Relaxed structures: ZnO/Mg0.375Cd0.0625Zn0.5625O on ZnO(0001)

Each layer is strained to the substrate's lattice, and an alloy is one quasirandom cell.

A superlattice of the two layers (CdMg10O48Zn37), relaxed in r2SCAN:
96
Lattice="6.456 0 0 -3.228 5.5911 0 0 0 31.4146" pbc="T T T"
O 1.614 0.94 0.633
O 4.842 0.937 0.609
O 0.001 3.735 0.628
O 3.227 3.735 0.628
Zn -0.006 1.868 1.273
Zn 3.234 1.868 1.273
Zn -1.614 4.666 1.272
Zn 1.614 4.671 1.27
O 1.614 4.661 3.25
O -0.001 1.865 3.25
O 3.229 1.865 3.25
O -1.614 4.66 3.25
Zn 1.614 0.933 3.885
Zn 4.842 0.932 3.889
Zn 0 3.728 3.887
Zn 3.228 3.728 3.887
O 1.614 0.928 5.865
O 4.842 0.928 5.867
O 0 3.723 5.866
O 3.228 3.723 5.866
Zn 0.001 1.859 6.502
Zn 3.228 1.859 6.502
Zn -1.614 4.654 6.501
Zn 1.614 4.654 6.502
O 0 1.855 8.482
O 3.228 1.855 8.482
O -1.614 4.65 8.481
O 1.614 4.65 8.481
Zn 1.614 0.922 9.118
Zn 4.842 0.922 9.118
Zn 0.001 3.719 9.12
Zn 3.228 3.719 9.12
O 1.614 0.916 11.097
O 4.842 0.915 11.097
O 0.001 3.714 11.1
O 3.228 3.714 11.1
Zn 0 1.848 11.728
Zn 3.229 1.848 11.728
Zn -1.613 4.644 11.736
Zn 1.615 4.645 11.74
O -0.002 1.847 13.706
O 3.23 1.847 13.706
O -1.614 4.643 13.716
O 1.614 4.646 13.722
Zn 1.614 0.922 14.346
Zn 0 3.705 14.349
Zn 3.228 3.705 14.349
Zn 4.842 0.923 14.354
O 1.614 0.902 16.316
O 4.842 0.902 16.334
O 0.003 3.725 16.324
O 3.225 3.725 16.324
Zn 0.006 1.86 16.941
Zn 3.222 1.86 16.941
Mg -1.614 4.633 16.924
Mg 1.614 4.631 16.943
O 0.01 1.847 18.92
O 3.217 1.847 18.92
O -1.614 4.689 18.883
O 1.614 4.676 18.916
Mg 4.842 0.952 19.525
Zn -0.014 3.727 19.522
Zn 3.242 3.727 19.522
Mg 1.614 0.935 19.559
O 1.614 0.968 21.545
O 4.842 1.065 21.474
O -0.106 3.666 21.491
O 3.333 3.666 21.491
Mg -0.01 1.866 22.179
Mg 3.237 1.866 22.179
Zn -1.614 4.693 22.177
Cd 1.614 4.678 22.285
O -0.004 1.871 24.162
O 3.232 1.871 24.162
O -1.614 4.671 24.185
O 1.614 4.669 24.466
Zn 1.614 0.953 24.841
Zn 4.842 0.996 24.906
Zn -0.042 3.703 24.895
Zn 3.27 3.703 24.895
O 1.614 0.92 26.824
O 4.842 0.945 26.877
O -0.019 3.732 26.866
O 3.247 3.732 26.866
Mg 1.614 4.65 27.415
Zn 0.013 1.875 27.49
Zn 3.215 1.876 27.49
Mg -1.614 4.657 27.479
O -1.614 4.696 29.438
O 1.614 4.689 29.396
O 0.006 1.863 29.467
O 3.222 1.863 29.467
Mg 4.842 0.945 30.058
Mg 1.614 0.952 30.093
Zn 0.007 3.746 30.058
Zn 3.221 3.746 30.058

A superlattice of the two layers (Cd2Mg10O48Zn36), relaxed in r2SCAN:
96
Lattice="6.456 0 0 -3.228 5.5911 0 0 0 31.4146" pbc="T T T"
O -0.006 1.878 0.597
O 3.234 1.878 0.597
O -1.614 4.672 0.615
O 1.614 4.672 0.876
Zn 1.614 0.952 1.258
Zn 4.842 0.989 1.329
Zn -0.036 3.715 1.323
Zn 3.264 3.715 1.323
O 1.614 0.933 3.238
O 4.842 0.951 3.295
O -0.017 3.717 3.292
O 3.244 3.717 3.292
Zn 0.013 1.856 3.921
Zn 3.215 1.856 3.921
Zn -1.614 4.673 3.919
Zn 1.614 4.657 3.871
O 0.006 1.843 5.89
O 3.222 1.843 5.89
O -1.614 4.648 5.889
O 1.614 4.642 5.858
Zn 1.614 0.914 6.539
Zn 4.842 0.908 6.506
Zn 0.005 3.712 6.507
Zn 3.222 3.712 6.507
O 1.614 0.907 8.507
O 4.842 0.906 8.482
O 0.002 3.703 8.484
O 3.226 3.703 8.484
Zn -0.005 1.84 9.125
Zn 3.233 1.84 9.125
Zn -1.614 4.628 9.123
Zn 1.614 4.636 9.123
O -0.004 1.836 11.099
O 3.232 1.836 11.098
O -1.614 4.629 11.096
O 1.614 4.635 11.097
Zn 1.614 0.904 11.72
Zn 4.842 0.903 11.744
Zn 0.002 3.7 11.727
Zn 3.226 3.7 11.727
O 1.614 0.912 13.692
O 4.842 0.909 13.719
O 0.003 3.708 13.701
O 3.226 3.708 13.701
Zn 0.007 1.847 14.337
Zn 3.221 1.847 14.337
Zn -1.614 4.639 14.327
Zn 1.614 4.631 14.35
O 0.011 1.836 16.306
O 3.217 1.836 16.306
O -1.614 4.676 16.296
O 1.614 4.662 16.33
Mg 1.614 0.929 16.94
Mg 4.842 0.945 16.903
Zn -0.014 3.707 16.91
Zn 3.243 3.707 16.91
O 4.842 1.066 18.846
O 1.614 0.967 18.921
O -0.108 3.663 18.872
O 3.336 3.663 18.872
Mg -0.01 1.863 19.553
Mg 3.238 1.863 19.553
Zn -1.614 4.693 19.552
Cd 1.614 4.678 19.649
O -0.006 1.878 21.527
O 3.234 1.878 21.527
O -1.614 4.676 21.552
O 1.614 4.678 21.825
Zn 1.614 0.961 22.196
Zn 4.842 1.002 22.269
Zn -0.038 3.711 22.254
Zn 3.266 3.711 22.254
O 1.614 0.935 24.166
O 4.842 0.956 24.234
O -0.016 3.745 24.219
O 3.244 3.746 24.219
Zn 0.017 1.886 24.835
Zn 3.211 1.886 24.835
Mg -1.614 4.675 24.811
Mg 1.614 4.662 24.775
O 0.016 1.868 26.8
O 3.211 1.868 26.8
O -1.614 4.721 26.758
O 1.614 4.7 26.755
Mg 1.614 0.958 27.444
Mg 4.842 0.971 27.38
Zn -0.009 3.754 27.375
Zn 3.237 3.754 27.375
O 4.842 1.08 29.325
O -0.108 3.677 29.338
O 3.335 3.677 29.338
O 1.614 0.98 29.416
Mg -0.013 1.88 30.035
Mg 3.24 1.88 30.035
Zn -1.614 4.701 30.03
Cd 1.614 4.689 30.117
